Relaxed structures from a DFT study of the gas-phase reaction HN(CH3)2 + Si(OCH3)(OSiH3)3 → Si(OH)(OSiH3)3 + N(CH3)3; second reactant: a molecular model of a methoxy group, surface modeled: silica

They can include metastable forms and fragments. Learned potentials proposed many of the starting structures.

A free molecule (3 C, 9 H and 1 N atoms, singlet), relaxed in ωB97X-D3(BJ):
13
pbc="F F F"
C 0.936 -0.296 0.977
H 1.993 -0.056 0.786
H 0.71 -0.031 2.022
H 0.805 -1.396 0.864
N 0.086 0.465 0.079
C 0.407 0.193 -1.31
H 0.238 -0.871 -1.59
H -0.213 0.821 -1.969
H 1.464 0.433 -1.505
C -1.32 0.227 0.354
H -1.549 0.492 1.398
H -1.615 -0.835 0.195
H -1.942 0.855 -0.302

The products' complex (3 C, 19 H, 1 N, 4 O and 4 Si atoms, singlet), relaxed in ωB97X-D3(BJ):
31
pbc="F F F"
C 1.325 2.2 1.27
H 1.463 2.717 2.241
H 0.322 2.431 0.883
H 2.066 2.588 0.556
N 1.476 0.752 1.395
H 1.118 0.113 -0.138
C 0.472 0.19 2.295
H 0.579 0.573 3.329
H -0.535 0.443 1.932
H 0.564 -0.906 2.314
C 2.827 0.386 1.808
H 2.92 -0.71 1.838
H 3.555 0.774 1.081
H 3.079 0.788 2.81
O 0.791 -0.242 -1.02
Si -0.806 -0.296 -1.24
O -1.077 -0.601 -2.811
Si -0.086 -0.795 -4.109
H 0.809 -1.962 -3.911
H -0.948 -1.032 -5.293
H 0.732 0.424 -4.333
O -1.529 1.096 -0.798
Si -2.982 1.438 -0.114
H -2.957 1.098 1.334
H -4.075 0.681 -0.773
H -3.22 2.895 -0.26
O -1.524 -1.46 -0.341
Si -1.166 -3.036 -0.058
H -0.624 -3.679 -1.283
H -0.158 -3.142 1.03
H -2.408 -3.727 0.365
